Relaxed surfaces of CsSb4Ta14W20 (P4/mmm)

Miller indices refer to the conventional cell with roughly a = 4.6 Å, c = 35.8 Å. A slab's termination, or an adsorbate's site, needn't be the most stable one. Unless it was free, the lattice is the bulk crystal's, which may come from another functional.

A (114) slab (4 Cs, 16 Sb, 56 Ta and 80 W atoms), relaxed in r2SCAN with the first 58 atoms held:
156
Lattice="6.4485 0 0 0 38.0596 0 0 0 28.0606" pbc="T T F"
W 1.612 29.054 11.77
W 4.836 29.054 11.77
Sb 1.612 1.407 12.094
Sb 4.836 1.407 12.094
Ta 0 6.696 12.285
Ta 3.224 6.696 12.285
Ta 1.612 11.781 12.403
Ta 4.836 11.781 12.403
Ta 0 16.845 12.514
Ta 3.224 16.845 12.514
Cs 0 35.874 12.514
Ta 1.612 21.909 12.624
Ta 4.836 21.909 12.624
Ta 0 26.993 12.742
Ta 3.224 26.993 12.742
Sb 1.612 32.282 12.933
Sb 4.836 32.282 12.933
W 1.612 4.636 13.257
W 4.836 4.636 13.257
W 0 9.686 13.362
W 3.224 9.687 13.362
W 1.612 14.756 13.475
W 4.836 14.756 13.475
W 0 19.822 13.586
W 3.224 19.822 13.586
W 1.612 24.879 13.694
W 4.836 24.879 13.694
Ta 0 29.936 13.802
Ta 3.224 29.941 13.804
Ta 0 2.655 14.257
Ta 3.224 2.661 14.259
W 1.612 7.718 14.367
W 4.836 7.718 14.367
W 0 12.775 14.475
W 3.224 12.775 14.475
W 1.612 17.84 14.586
W 4.836 17.84 14.586
W 0 22.91 14.698
W 3.224 22.91 14.698
W 1.612 27.961 14.804
W 4.836 27.961 14.804
Sb 1.612 0.315 15.127
Sb 4.836 0.315 15.127
Ta 0 5.604 15.319
Ta 3.224 5.603 15.319
Ta 1.612 10.688 15.437
Ta 4.836 10.688 15.437
Ta 0 15.752 15.547
Ta 3.224 15.752 15.547
Cs 3.224 34.782 15.547
Ta 1.612 20.816 15.657
Ta 4.836 20.816 15.657
Ta 0 25.9 15.775
Ta 3.224 25.901 15.775
Sb 1.612 31.19 15.967
Sb 4.836 31.19 15.967
W 1.612 3.543 16.29
W 4.836 3.543 16.29
Ta 0 5.399 8.14
Ta 3.224 5.402 8.139
W 1.611 10.012 8.532
W 4.838 10.012 8.532
W 0 14.959 8.647
W 3.224 14.957 8.647
Sb 1.609 3.072 8.702
Sb 4.84 3.072 8.702
W 1.613 19.989 8.763
W 4.835 19.989 8.763
W 0 25.046 8.876
W 3.224 25.049 8.876
W 1.612 30.024 8.917
W 4.837 30.024 8.917
Sb 1.613 32.814 8.857
Sb 4.836 32.814 8.857
Cs 3.224 37.562 8.928
Ta 0 7.925 9.25
Ta 3.224 7.924 9.25
Ta 1.612 12.926 9.334
Ta 4.836 12.926 9.334
Ta 0 17.963 9.456
Ta 3.224 17.963 9.457
Ta 1.612 23.013 9.57
Ta 4.836 23.013 9.57
Ta 0 28.025 9.684
Ta 3.224 28.025 9.685
W 1.612 5.798 10.172
W 4.837 5.798 10.172
W 0 10.83 10.35
W 3.224 10.83 10.35
W 1.612 15.858 10.457
W 4.836 15.858 10.457
W 0 20.912 10.565
W 3.224 20.912 10.565
Ta 3.224 31.074 10.65
W 1.612 25.951 10.688
W 4.836 25.951 10.688
Ta 0 31.072 10.655
Ta 0 3.721 11.172
Ta 3.224 3.72 11.176
W 1.612 8.806 11.362
W 4.836 8.806 11.362
W 0 13.857 11.466
W 3.224 13.857 11.466
W 1.612 18.914 11.577
W 4.836 18.914 11.577
W 0 23.976 11.693
W 3.224 23.976 11.693
W 0 8.621 16.368
W 3.224 8.621 16.367
W 1.612 13.682 16.484
W 4.836 13.682 16.484
W 0 18.74 16.595
W 3.224 18.739 16.595
W 1.612 23.79 16.698
W 4.836 23.79 16.698
Ta 0 28.877 16.885
Ta 3.224 28.875 16.889
Ta 0 1.523 17.411
Ta 3.224 1.525 17.406
W 1.612 6.646 17.373
W 4.836 6.646 17.373
W 0 11.684 17.496
W 3.224 11.685 17.496
W 1.612 16.738 17.603
W 4.836 16.738 17.603
W 0 21.767 17.711
W 3.224 21.767 17.71
W 1.612 26.799 17.888
W 4.836 26.799 17.888
Ta 0 4.571 18.376
Ta 3.224 4.572 18.377
Ta 1.612 9.584 18.491
Ta 4.836 9.584 18.491
Ta 0 14.633 18.604
Ta 3.224 14.633 18.605
Ta 1.612 19.671 18.727
Ta 4.837 19.671 18.727
Ta 0 24.672 18.811
Ta 3.224 24.672 18.811
W 1.613 2.573 19.144
W 4.836 2.573 19.144
Cs 0 33.094 19.133
W 0 7.548 19.185
W 3.224 7.551 19.184
Sb 1.611 37.843 19.204
Sb 4.837 37.843 19.204
W 1.611 12.607 19.297
W 4.837 12.607 19.297
W 0 17.64 19.413
W 3.224 17.638 19.414
Sb 1.615 29.525 19.359
Sb 4.833 29.525 19.359
W 1.614 22.584 19.529
W 4.835 22.584 19.529
Ta 0 27.195 19.922
Ta 3.224 27.198 19.921

A (112) slab (4 Cs, 16 Sb, 56 Ta and 80 W atoms), relaxed in r2SCAN with the first 58 atoms held:
156
Lattice="6.4485 0 0 0 36.3838 0 0 0 28.8342" pbc="T T F"
Ta 1.612 20.918 12.095
Ta 4.836 20.918 12.095
W 0 12.792 12.27
W 3.224 12.792 12.27
W 1.612 4.564 12.426
W 4.836 4.564 12.426
W 1.612 24.025 12.654
W 4.836 24.025 12.654
Ta 0 15.906 12.831
Ta 3.224 15.906 12.831
Cs 0 34.098 12.831
W 1.612 7.788 13.007
W 4.836 7.788 13.007
W 1.612 27.249 13.235
W 4.836 27.249 13.235
W 0 19.021 13.391
W 3.224 19.021 13.391
Ta 1.612 10.895 13.566
Ta 4.836 10.895 13.566
Ta 0 2.778 13.742
Ta 3.224 2.783 13.743
Sb 1.612 30.626 13.843
Sb 4.836 30.626 13.843
W 0 22.251 13.973
W 3.224 22.251 13.973
W 1.612 14.007 14.127
W 4.836 14.007 14.127
Ta 0 5.862 14.298
Ta 3.224 5.861 14.298
Ta 0 25.379 14.537
Ta 3.224 25.379 14.536
W 1.612 17.233 14.708
W 4.836 17.233 14.708
W 0 8.99 14.861
W 3.224 8.99 14.861
Sb 1.612 0.615 14.991
Sb 4.836 0.615 14.991
Ta 0 28.457 15.091
Ta 3.224 28.463 15.092
Ta 1.612 20.346 15.268
Ta 4.836 20.346 15.268
W 0 12.22 15.443
W 3.224 12.22 15.443
W 1.612 3.992 15.599
W 4.836 3.992 15.599
W 1.612 23.453 15.828
W 4.836 23.453 15.828
Ta 0 15.335 16.004
Ta 3.224 15.335 16.004
Cs 3.224 33.527 16.004
W 1.612 7.216 16.18
W 4.836 7.216 16.18
W 1.612 26.677 16.408
W 4.836 26.677 16.408
W 0 18.449 16.565
W 3.224 18.449 16.565
Ta 1.612 10.323 16.739
Ta 4.836 10.323 16.739
Sb 1.605 3.112 7.793
Sb 4.843 3.112 7.793
Ta 3.224 26.202 8.242
Ta 0 26.19 8.27
Ta 0 28.863 8.334
Ta 3.224 28.871 8.335
Cs 3.224 36.05 8.472
W 1.641 18.532 8.57
W 4.808 18.532 8.57
W 0 10.023 8.743
W 3.224 9.982 8.721
Ta 1.52 21.408 8.972
Ta 4.929 21.408 8.972
W 0 13.415 9.334
W 3.224 13.61 9.305
W 1.596 5.339 9.415
W 4.853 5.339 9.415
W 1.631 24.462 9.52
W 4.818 24.462 9.52
Ta 0 16.547 9.573
Ta 3.224 16.544 9.571
W 1.611 8.419 9.856
W 4.837 8.419 9.856
Sb 1.611 30.683 9.912
Sb 4.838 30.683 9.912
W 1.613 27.623 9.991
W 4.836 27.623 9.991
Ta 0 3.467 10.261
Ta 3.224 3.497 10.268
W 0 19.591 10.287
W 3.224 19.606 10.267
Ta 1.624 11.493 10.362
Ta 4.824 11.493 10.362
W 0 22.776 10.779
W 3.224 22.769 10.77
W 1.601 14.634 10.941
W 4.848 14.634 10.941
Ta 0 6.507 11.18
Ta 3.224 6.508 11.171
Ta 0 25.88 11.394
Ta 3.224 25.877 11.387
W 1.615 17.79 11.547
W 4.833 17.79 11.547
Sb 1.618 1.433 11.637
Sb 4.831 1.433 11.637
W 0 9.596 11.713
W 3.224 9.597 11.709
Ta 0 29.049 11.872
Ta 3.224 29.052 11.866
Ta 0 2.189 16.968
Ta 3.224 2.192 16.962
W 0 21.644 17.125
W 3.224 21.645 17.121
Sb 1.607 29.808 17.197
Sb 4.842 29.808 17.197
W 1.609 13.451 17.288
W 4.84 13.451 17.288
Ta 0 5.364 17.447
Ta 3.224 5.361 17.44
Ta 0 24.732 17.663
Ta 3.224 24.734 17.654
W 1.623 16.607 17.894
W 4.825 16.607 17.894
W 0 8.471 18.064
W 3.224 8.465 18.055
W 3.224 11.649 18.547
Ta 1.6 19.748 18.472
Ta 4.849 19.748 18.472
W 0 11.635 18.567
Ta 0 27.744 18.566
Ta 3.224 27.774 18.574
W 1.612 3.618 18.844
W 4.837 3.618 18.844
Sb 1.614 0.558 18.922
Sb 4.835 0.558 18.922
W 1.613 22.822 18.978
W 4.835 22.822 18.978
W 1.594 6.779 19.315
W 4.855 6.779 19.315
Ta 0 14.697 19.263
Ta 3.224 14.694 19.261
W 1.628 25.902 19.419
W 4.82 25.902 19.419
W 0 17.631 19.529
W 3.224 17.826 19.5
Ta 1.705 9.833 19.862
Ta 4.744 9.833 19.862
W 3.224 21.218 20.092
W 0 21.259 20.113
W 1.583 12.709 20.264
W 4.865 12.709 20.264
Cs 0 31.575 20.362
Ta 0 2.37 20.5
Ta 3.224 2.378 20.5
Ta 0 5.039 20.592
Ta 3.224 5.051 20.564
Sb 1.619 28.129 21.041
Sb 4.829 28.129 21.041

A (111) slab (4 Cs, 16 Sb, 56 Ta and 80 W atoms), relaxed in r2SCAN with the first 62 atoms held:
156
Lattice="6.4485 0 0 3.2243 35.9527 0 0 0 30.0789" pbc="T T F"
W 1.612 15.766 12.57
W 4.836 15.766 12.57
Cs 3.224 35.374 12.717
W 4.836 19.03 12.864
W 8.061 19.03 12.864
Ta 4.836 22.181 13.147
Ta 8.061 22.181 13.147
Ta 6.449 4.546 13.178
Ta 3.224 4.552 13.178
W 4.836 25.325 13.43
W 8.061 25.325 13.43
Ta 3.224 7.667 13.459
Ta 6.449 7.667 13.459
W 3.224 10.832 13.744
W 6.449 10.833 13.744
W 4.836 28.587 13.724
W 8.061 28.587 13.724
W 3.224 14.102 14.038
W 6.449 14.102 14.038
Sb 4.836 32.005 14.032
Sb 8.061 32.005 14.032
Ta 3.224 17.253 14.322
Ta 6.449 17.253 14.322
Sb 1.612 2.502 14.613
Sb 4.836 2.502 14.613
W 3.224 20.405 14.606
W 6.449 20.405 14.606
W 1.612 5.919 14.92
W 4.836 5.919 14.92
W 3.224 23.675 14.9
W 6.449 23.674 14.9
W 1.612 9.182 15.214
W 4.836 9.182 15.214
Ta 3.224 26.84 15.185
Ta 6.449 26.84 15.185
Ta 1.612 12.326 15.497
Ta 4.836 12.326 15.497
Ta 3.224 29.955 15.466
Ta 6.449 29.961 15.466
W 1.612 15.477 15.781
W 4.836 15.477 15.781
Cs 6.449 35.085 15.928
W 4.836 18.741 16.075
W 8.061 18.741 16.075
Ta 3.224 4.257 16.389
Ta 6.449 4.263 16.39
Ta 4.836 21.891 16.358
Ta 8.061 21.891 16.358
W 4.836 25.036 16.642
W 8.061 25.036 16.642
Ta 3.224 7.378 16.67
Ta 6.449 7.377 16.67
W 4.836 28.298 16.935
W 8.061 28.298 16.935
W 3.224 10.544 16.955
W 6.449 10.543 16.955
W 3.224 13.812 17.25
W 6.449 13.812 17.25
Sb 4.836 31.716 17.243
Sb 8.061 31.716 17.243
Ta 3.224 16.964 17.533
Ta 6.449 16.964 17.533
Sb 1.661 4.681 7.189
Sb 4.787 4.681 7.189
Cs 3.224 1.281 8.014
W 1.306 7.095 8.436
W 5.143 7.095 8.436
W 1.898 9.918 8.9
W 4.55 9.918 8.9
Ta 1.648 12.923 9.115
Ta 4.8 12.923 9.115
W 5.074 15.909 9.496
W 7.823 15.909 9.496
Ta 6.449 5.109 9.597
Ta 3.224 5.196 9.631
W 1.851 19.487 9.804
W 4.597 19.487 9.804
Ta 4.883 22.429 9.946
Ta 8.014 22.429 9.946
Sb 4.855 31.423 9.883
Sb 8.042 31.423 9.883
Ta 3.224 8.099 10.305
Ta 6.449 8.202 10.374
W 5.062 25.426 10.359
W 7.835 25.426 10.359
W 6.449 11.231 10.513
W 3.224 11.246 10.619
W 4.8 28.793 10.674
W 8.097 28.793 10.674
W 3.224 14.402 10.825
W 6.449 14.351 10.888
Sb 1.633 3.198 11.065
Sb 4.815 3.198 11.065
Ta 3.224 17.56 11.072
Ta 6.449 17.552 11.084
W 6.449 20.711 11.391
W 3.224 20.744 11.465
W 1.596 6.28 11.609
W 4.852 6.28 11.609
W 3.224 23.915 11.645
W 6.449 23.88 11.748
W 1.624 9.53 12.046
W 4.824 9.53 12.046
Ta 3.224 27.058 11.962
Ta 6.449 27.075 11.997
Ta 3.224 30.305 12.087
Ta 6.449 30.262 12.087
Ta 1.612 12.637 12.317
Ta 4.836 12.637 12.317
W 3.224 20.112 17.822
W 6.449 20.114 17.821
W 3.224 23.333 18.078
W 6.449 23.335 18.078
W 1.612 5.765 18.211
W 4.836 5.765 18.211
Ta 3.224 26.512 18.344
Ta 6.449 26.513 18.347
W 1.612 8.894 18.37
W 4.837 8.894 18.37
Sb 1.613 2.747 18.454
Sb 4.835 2.747 18.454
Ta 1.611 12.062 18.795
Ta 4.838 12.062 18.795
Ta 3.224 29.648 18.753
Ta 6.449 29.651 18.76
W 1.612 15.256 18.963
W 4.836 15.256 18.963
W 4.836 18.374 19.248
W 8.061 18.374 19.248
Ta 4.836 21.533 19.644
Ta 8.061 21.533 19.644
W 4.836 24.71 19.762
W 8.061 24.71 19.762
Ta 3.224 4.665 19.947
Ta 6.449 4.662 19.944
Ta 3.224 7.321 19.988
Ta 6.449 7.317 19.995
W 3.224 10.084 19.974
W 6.449 10.077 19.978
Cs 3.224 34.027 19.962
W 4.837 27.807 20.193
W 8.06 27.807 20.193
W 3.224 13.874 20.348
W 6.449 13.888 20.355
Ta 3.224 16.653 20.814
Ta 6.449 16.664 20.816
W 3.224 19.459 20.868
W 6.449 19.469 20.865
W 3.224 23.259 21.15
Sb 4.84 30.696 21.06
Sb 8.057 30.696 21.06
W 6.449 23.263 21.152
Ta 6.449 25.936 21.65
Ta 3.224 25.934 21.651
Ta 3.224 28.529 22.125
Ta 6.449 28.533 22.125

A (111) slab (4 Cs, 16 Sb, 56 Ta and 80 W atoms), relaxed in r2SCAN with the first 57 atoms held:
156
Lattice="6.4485 0 0 3.2243 35.9527 0 0 0 29.0781" pbc="T T F"
W 3.224 11.122 12.429
W 6.449 11.121 12.429
W 4.836 28.877 12.409
W 8.061 28.877 12.409
W 3.224 14.391 12.723
W 6.449 14.391 12.723
Sb 4.836 32.294 12.717
Sb 8.061 32.294 12.717
Ta 3.224 17.543 13.007
Ta 6.449 17.543 13.007
Sb 1.612 2.791 13.297
Sb 4.836 2.791 13.297
W 3.224 20.695 13.291
W 6.449 20.695 13.291
W 1.612 6.209 13.605
W 4.836 6.209 13.605
W 3.224 23.963 13.585
W 6.449 23.964 13.585
W 1.612 9.471 13.899
W 4.836 9.471 13.899
Ta 3.224 27.129 13.87
Ta 6.449 27.129 13.87
Ta 1.612 12.616 14.182
Ta 4.836 12.616 14.182
Ta 6.449 30.244 14.151
Ta 3.224 30.25 14.151
W 1.612 15.766 14.466
W 4.836 15.766 14.466
Cs 3.224 35.374 14.613
W 4.836 19.03 14.76
W 8.061 19.03 14.76
Ta 4.836 22.181 15.043
Ta 8.061 22.181 15.043
Ta 6.449 4.546 15.074
Ta 3.224 4.552 15.074
W 4.836 25.325 15.326
W 8.061 25.325 15.326
Ta 3.224 7.667 15.355
Ta 6.449 7.667 15.355
W 3.224 10.832 15.64
W 6.449 10.833 15.64
W 4.836 28.587 15.62
W 8.061 28.587 15.62
W 3.224 14.102 15.934
W 6.449 14.102 15.934
Sb 4.836 32.005 15.928
Sb 8.061 32.005 15.928
Ta 3.224 17.253 16.218
Ta 6.449 17.253 16.218
Sb 1.612 2.502 16.509
Sb 4.836 2.502 16.509
W 3.224 20.405 16.502
W 6.449 20.405 16.502
W 1.612 5.919 16.816
W 4.836 5.919 16.816
W 3.224 23.675 16.796
W 6.449 23.674 16.796
Cs 3.225 34.788 7.227
Ta 3.224 5.857 8.446
Ta 6.449 5.852 8.448
W 4.832 19.895 8.525
W 8.066 19.894 8.525
Ta 4.837 22.673 8.603
Ta 8.06 22.673 8.603
Sb 4.863 31.722 8.588
Sb 8.034 31.722 8.588
Ta 3.224 8.48 8.867
Ta 6.449 8.477 8.866
W 4.845 25.572 9.08
W 8.052 25.572 9.08
W 3.225 11.163 9.363
W 6.448 11.16 9.361
W 4.835 29.084 9.372
W 8.062 29.084 9.372
Sb 1.614 3.676 9.518
Sb 4.835 3.676 9.518
W 3.224 14.831 9.74
W 6.448 14.843 9.736
Ta 3.224 17.924 9.717
Ta 6.449 17.923 9.715
W 3.224 21.029 10.166
W 6.449 21.028 10.165
W 1.612 6.636 10.352
W 4.837 6.636 10.352
W 3.224 24.164 10.418
W 6.449 24.161 10.423
Ta 3.224 27.332 10.645
Ta 6.448 27.329 10.646
W 1.612 9.731 10.745
W 4.837 9.731 10.746
Ta 3.224 30.576 10.772
Ta 6.449 30.565 10.786
Ta 1.611 12.917 10.916
Ta 4.837 12.917 10.916
W 1.612 16.114 11.239
W 4.836 16.114 11.239
Cs 6.448 35.819 11.184
W 4.836 19.308 11.556
W 8.061 19.308 11.556
Ta 3.224 4.826 11.79
Ta 6.448 4.828 11.786
Ta 4.836 22.461 11.904
Ta 8.061 22.461 11.904
W 4.836 25.61 12.141
W 8.061 25.61 12.141
Ta 3.224 7.961 12.194
Ta 6.449 7.961 12.194
Ta 3.224 26.829 17.033
Ta 6.449 26.829 17.033
W 1.612 9.188 17.084
W 4.836 9.188 17.084
Ta 1.612 12.338 17.319
Ta 4.836 12.338 17.319
Ta 3.224 29.96 17.434
Ta 6.449 29.962 17.431
W 1.612 15.489 17.669
W 4.837 15.489 17.669
W 4.837 18.68 17.985
W 8.06 18.681 17.985
Ta 4.836 21.875 18.308
Ta 8.061 21.875 18.308
Ta 3.224 4.247 18.442
Ta 6.448 4.238 18.446
W 4.836 25.055 18.478
W 8.061 25.054 18.478
Ta 3.224 7.476 18.581
Ta 6.448 7.477 18.578
W 3.224 10.639 18.802
W 6.448 10.639 18.801
W 4.836 28.138 18.883
W 8.061 28.138 18.883
Cs 6.448 35.721 19.031
W 3.224 13.77 19.061
W 6.448 13.769 19.061
Ta 3.224 16.872 19.512
Ta 6.448 16.871 19.511
W 3.225 19.946 19.49
W 6.448 19.962 19.486
Sb 4.838 31.046 19.702
Sb 8.059 31.046 19.703
W 1.608 5.726 19.857
W 4.84 5.727 19.856
W 3.225 23.622 19.866
W 6.448 23.619 19.864
W 1.611 9.246 20.157
W 4.838 9.245 20.157
Ta 3.224 26.291 20.365
Ta 6.448 26.288 20.365
Ta 1.612 12.117 20.622
Ta 4.836 12.117 20.622
Sb 1.608 3.116 20.664
Sb 4.84 3.116 20.663
W 1.611 14.904 20.7
W 4.837 14.904 20.7
Ta 3.224 28.897 20.801
Ta 6.448 28.894 20.802
